Relaxed surfaces of Rh3SbTe2 (Cmcm)

Miller indices refer to the conventional cell with roughly a = 11.9 Å, b = 6.9 Å, c = 5.6 Å. A slab's termination, or an adsorbate's site, needn't be the most stable one. Unless it was free, the lattice is the bulk crystal's, which may come from another functional.

A (100) slab with H added as an adsorbate (1 H, 12 Rh, 4 Sb and 8 Te atoms), relaxed in r2SCAN with the first 16 atoms held:
25
Lattice="5.6593 0 0 0 6.924 0 0 0 24.3543" pbc="T T F"
Te 4.244 2.157 5.816
Te 1.415 4.767 5.816
Rh 0 0 6.273
Rh 2.83 0 6.273
Rh 0 3.462 7.772
Rh 2.83 3.462 7.772
Sb 1.415 1.178 8.017
Sb 4.244 5.746 8.017
Te 4.244 2.293 9.832
Te 1.415 4.631 9.832
Rh 0 0 9.953
Rh 2.83 0 9.953
Rh 0 3.462 11.901
Rh 2.83 3.462 11.901
Te 1.415 1.169 12.022
Te 4.244 5.755 12.022
Sb 1.414 4.673 13.798
Sb 4.244 2.325 13.899
Rh 2.831 0.024 14.042
Rh 5.658 0.025 14.042
Rh 0.028 3.609 15.663
Rh 2.801 3.609 15.663
Te 1.415 1.333 15.969
Te 4.245 5.751 16.09
H 1.414 4.251 16.531

A (100) slab with H added as an adsorbate (1 H, 12 Rh, 4 Sb and 8 Te atoms), relaxed in r2SCAN with the first 16 atoms held:
25
Lattice="5.6593 0 0 0 6.924 0 0 0 24.3543" pbc="T T F"
Te 4.244 2.157 5.816
Te 1.415 4.767 5.816
Rh 0 0 6.273
Rh 2.83 0 6.273
Rh 0 3.462 7.772
Rh 2.83 3.462 7.772
Sb 1.415 1.178 8.017
Sb 4.244 5.746 8.017
Te 4.244 2.293 9.832
Te 1.415 4.631 9.832
Rh 0 0 9.953
Rh 2.83 0 9.953
Rh 0 3.462 11.901
Rh 2.83 3.462 11.901
Te 1.415 1.169 12.022
Te 4.244 5.755 12.022
Sb 4.156 2.257 13.819
Sb 1.503 4.667 13.819
Rh 0 0 14.069
Rh 2.83 0 14.06
Rh 0 3.462 15.515
Rh 2.83 3.462 15.623
Te 1.413 1.285 16.021
Te 4.246 5.639 16.021
H 0 3.462 17.081

A (100) slab (12 Rh, 4 Sb and 8 Te atoms), relaxed in r2SCAN with the first 16 atoms held:
24
Lattice="5.6593 0 0 0 6.924 0 0 0 24.3543" pbc="T T F"
Te 4.244 2.157 5.816
Te 1.415 4.767 5.816
Rh 0 0 6.273
Rh 2.83 0 6.273
Rh 0 3.462 7.772
Rh 2.83 3.462 7.772
Sb 1.415 1.178 8.017
Sb 4.244 5.746 8.017
Te 4.244 2.293 9.832
Te 1.415 4.631 9.832
Rh 0 0 9.953
Rh 2.83 0 9.953
Rh 0 3.462 11.901
Rh 2.83 3.462 11.901
Te 1.415 1.169 12.022
Te 4.244 5.755 12.022
Sb 4.244 2.285 13.843
Sb 1.414 4.638 13.844
Rh 0 0.001 14.082
Rh 2.83 0 14.082
Rh 0.001 3.461 15.59
Rh 2.829 3.461 15.59
Te 1.415 1.302 16.042
Te 4.245 5.621 16.04
